Relaxed structures: Fm-3m PbS(111) on F-43m GaAs(111)B

4 cells of PbS(111) on 4 of GaAs(111)B, with [1-10] along [10-1]; the film is strained by −5.0% and −5.0% in the plane and +5.9% along its normal. The learned potential PET-MAD placed the film on the substrate, for up to three pairs of terminations. DFT then relaxed up to 6 Å on each side of the interface, with the rest of the substrate held and the rest of the film rigid, and the same atoms of each slab alone.

The interface (28 As, 28 Ga, 28 Pb and 28 S atoms), relaxed in r2SCAN+rVV10:
112
Lattice="7.9899 0 0 -3.9949 6.9194 0 0 0 60.48" pbc="T T F"
Ga 3.992 2.481 6.745
Ga -2.154 5.673 6.746
Ga 2.153 5.671 6.741
As -0.003 0.291 6.829
As -1.746 3.308 6.828
As 1.741 3.31 6.826
As 0 6.915 6.889
Ga 0.002 0.004 9.31
Ga -1.991 3.454 9.31
Ga 1.993 3.455 9.307
Ga 0.003 6.918 9.385
As 1.993 1.155 10.175
As 6.001 1.155 10.176
As 0.002 4.604 10.175
As 3.996 4.611 10.164
Ga 1.998 1.153 12.611
Ga 5.992 1.153 12.611
Ga 0 4.613 12.611
Ga 3.995 4.613 12.611
As 0 2.307 13.427
As 3.995 2.307 13.427
As -1.998 5.766 13.427
As 1.998 5.766 13.427
Ga 0 2.307 15.873
Ga 3.995 2.307 15.873
Ga -1.998 5.766 15.873
Ga 1.998 5.766 15.873
As 0 0 16.689
As 3.995 0 16.689
As -1.997 3.46 16.689
As 1.997 3.46 16.689
Ga 0 0 19.135
Ga 3.995 0 19.135
Ga -1.997 3.46 19.135
Ga 1.997 3.46 19.135
As 1.998 1.153 19.951
As 5.992 1.153 19.951
As 0 4.613 19.951
As 3.995 4.613 19.951
Ga 1.998 1.153 22.397
Ga 5.992 1.153 22.397
Ga 0 4.613 22.397
Ga 3.995 4.613 22.397
As 0.011 2.312 23.216
As 3.987 2.312 23.224
As -2.001 5.769 23.193
As 1.999 5.755 23.217
Ga -2.019 5.783 25.625
Ga -0.024 2.245 25.665
Ga 3.976 2.323 25.675
Ga 2.042 5.822 25.666
As 4.004 0.021 26.52
As 5.984 3.45 26.52
As 1.981 3.473 26.559
As -3.973 6.911 26.626
Pb 6.096 1.103 28.565
Pb -0.669 5.009 28.659
Ga 2.151 3.38 29.032
S 0.188 2.48 30.089
S 1.948 5.532 30.083
S 3.842 2.411 30.234
S -2.185 5.891 30.725
Pb 3.869 0.095 32.108
Pb 7.778 0.139 32.107
Pb 5.863 3.548 32.11
Pb 1.886 3.541 32.301
S 1.872 1.147 33.868
S 3.951 4.746 33.872
S -0.144 4.712 33.963
S 5.876 1.237 34.242
Pb -0.113 2.388 35.81
Pb 3.882 2.388 35.81
Pb -2.111 5.848 35.81
Pb 1.884 5.848 35.81
S 3.882 0.082 37.628
S 7.877 0.082 37.628
S 1.884 3.541 37.628
S 5.879 3.541 37.628
Pb 1.884 1.235 39.445
Pb 5.879 1.235 39.445
Pb -0.113 4.694 39.445
Pb 3.882 4.694 39.445
S -0.113 2.388 41.263
S 3.882 2.388 41.263
S -2.111 5.848 41.263
S 1.884 5.848 41.263
Pb 3.882 0.082 43.081
Pb 7.877 0.082 43.081
Pb 1.884 3.541 43.081
Pb 5.879 3.541 43.081
S 1.884 1.235 44.898
S 5.879 1.235 44.898
S -0.113 4.694 44.898
S 3.882 4.694 44.898
Pb -0.113 2.388 46.716
Pb 3.882 2.388 46.716
Pb -2.111 5.848 46.716
Pb 1.884 5.848 46.716
S 7.853 0.098 48.452
S 1.861 3.557 48.452
S 3.923 0.06 48.647
S 5.92 3.519 48.647
Pb 5.894 1.231 50.34
Pb -0.098 4.691 50.34
Pb 1.903 1.228 50.405
Pb 3.9 4.688 50.405
S 3.861 2.403 52.059
S -2.131 5.863 52.059
S -0.032 2.344 52.393
S 1.965 5.804 52.393
Pb 2.071 3.438 53.698
Pb -3.922 6.898 53.698

The strained slab of Fm-3m PbS(111) alone (28 Pb and 28 S atoms), relaxed in r2SCAN+rVV10:
56
Lattice="7.9899 0 0 -3.9949 6.9194 0 0 0 38.4" pbc="T T F"
Pb 5.704 1.338 6.829
Pb -0.288 4.798 6.829
S -0.13 2.4 8.046
S 1.868 5.859 8.048
S 3.88 2.391 8.468
S -2.112 5.851 8.468
Pb 3.879 0.085 10.079
Pb 7.863 0.092 10.136
Pb 5.877 3.544 10.078
Pb 1.87 3.551 10.136
S 1.868 1.246 11.785
S 3.866 4.706 11.784
S 5.889 1.231 12.069
S -0.103 4.69 12.069
Pb -0.104 2.384 13.748
Pb 3.891 2.384 13.748
Pb -2.102 5.844 13.748
Pb 1.893 5.844 13.748
S 3.891 0.078 15.565
S 7.886 0.078 15.565
S 1.893 3.537 15.565
S 5.888 3.537 15.565
Pb 1.893 1.231 17.383
Pb 5.888 1.231 17.383
Pb -0.104 4.691 17.383
Pb 3.891 4.691 17.383
S -0.104 2.384 19.201
S 3.891 2.384 19.201
S -2.102 5.844 19.201
S 1.893 5.844 19.201
Pb 3.891 0.078 21.018
Pb 7.886 0.078 21.018
Pb 1.893 3.537 21.018
Pb 5.888 3.537 21.018
S 1.893 1.231 22.836
S 5.888 1.231 22.836
S -0.104 4.691 22.836
S 3.891 4.691 22.836
Pb -0.104 2.384 24.653
Pb 3.891 2.384 24.653
Pb -2.102 5.844 24.653
Pb 1.893 5.844 24.653
S 7.862 0.094 26.39
S 1.87 3.553 26.39
S 3.932 0.056 26.584
S 5.929 3.515 26.584
Pb 1.912 1.224 28.342
Pb 5.903 1.227 28.278
Pb -0.089 4.687 28.278
Pb 3.909 4.684 28.342
S 3.87 2.399 29.996
S -2.122 5.859 29.996
S -0.023 2.34 30.331
S 1.974 5.8 30.331
Pb 2.08 3.435 31.636
Pb -3.913 6.894 31.636

The interface (28 As, 28 Ga, 28 Pb and 28 S atoms), relaxed in r2SCAN+rVV10:
112
Lattice="7.9899 0 0 -3.9949 6.9194 0 0 0 64" pbc="T T F"
As -2.003 5.761 7.189
Ga -2.003 3.704 8.747
Ga -3.782 6.794 8.755
Ga -0.223 6.79 8.757
As 5.984 1.148 9.276
Ga 1.994 3.463 9.63
As 1.994 1.129 9.895
As -0.03 4.619 9.896
As 4.017 4.624 9.899
Ga 5.992 1.155 11.993
Ga 1.997 1.166 12.317
Ga 0.011 4.606 12.317
Ga 3.985 4.607 12.32
As 0 2.307 13.051
As 3.995 2.307 13.051
As -1.998 5.766 13.051
As 1.998 5.766 13.051
Ga 0 2.307 15.497
Ga 3.995 2.307 15.497
Ga -1.998 5.766 15.497
Ga 1.998 5.766 15.497
As 0 0 16.313
As 3.995 0 16.313
As -1.997 3.46 16.313
As 1.997 3.46 16.313
Ga 0 0 18.759
Ga 3.995 0 18.759
Ga -1.997 3.46 18.759
Ga 1.997 3.46 18.759
As 1.998 1.153 19.575
As 5.992 1.153 19.575
As 0 4.613 19.575
As 3.995 4.613 19.575
Ga 1.998 1.153 22.021
Ga 5.992 1.153 22.021
Ga 0 4.613 22.021
Ga 3.995 4.613 22.021
As 0 2.307 22.837
As 3.995 2.307 22.837
As -1.998 5.766 22.837
As 1.998 5.766 22.837
Ga -0.016 2.288 25.289
Ga 3.982 2.31 25.291
Ga -2.024 5.777 25.292
Ga 2.002 5.781 25.289
As 7.979 0.001 26.11
As -1.995 3.469 26.111
As 1.964 3.473 26.106
As -0.01 6.906 26.11
Ga 4.004 0.456 28.502
Ga 2.38 3.226 28.495
Ga 5.593 3.211 28.502
Ga 3.976 6.919 28.55
As 1.933 1.125 29.581
As 6.047 1.113 29.628
As 3.974 4.665 29.582
Pb 4.012 2.27 31.988
Pb -1.941 5.706 31.994
S -1.858 3.34 33.399
S 0.15 6.818 33.396
S -3.838 6.797 33.548
S 2.114 3.36 33.648
Pb 2.115 1.05 35.214
Pb 4.115 4.515 35.214
Pb 6.142 1.036 35.259
Pb 0.139 4.502 35.281
S 0.111 2.213 37.046
S 2.108 5.671 37.048
S 4.147 2.187 37.181
S -1.864 5.657 37.234
Pb -1.881 3.361 38.885
Pb 2.115 3.361 38.885
Pb -3.878 6.821 38.885
Pb 0.117 6.821 38.885
S 2.115 1.054 40.702
S 6.109 1.054 40.702
S 0.117 4.514 40.702
S 4.112 4.514 40.702
Pb 0.117 2.208 42.52
Pb 4.112 2.208 42.52
Pb -1.88 5.667 42.52
Pb 2.115 5.667 42.52
S -1.881 3.361 44.337
S 2.115 3.361 44.337
S -3.878 6.821 44.337
S 0.117 6.821 44.337
Pb 2.115 1.054 46.155
Pb 6.109 1.054 46.155
Pb 0.117 4.514 46.155
Pb 4.112 4.514 46.155
S 0.117 2.208 47.973
S 4.112 2.208 47.973
S -1.88 5.667 47.973
S 2.115 5.667 47.973
Pb -1.881 3.361 49.79
Pb 2.115 3.361 49.79
Pb -3.878 6.821 49.79
Pb 0.117 6.821 49.79
S 6.086 1.071 51.526
S 0.093 4.53 51.526
S 2.155 1.032 51.721
S 4.153 4.492 51.721
Pb 4.127 2.204 53.414
Pb -1.865 5.663 53.414
Pb 0.136 2.201 53.479
Pb 2.133 5.661 53.479
S 2.094 3.376 55.133
S -3.898 6.836 55.133
S -1.799 3.317 55.468
S 0.198 6.777 55.468
Pb 6.296 0.952 56.772
Pb 0.303 4.411 56.772
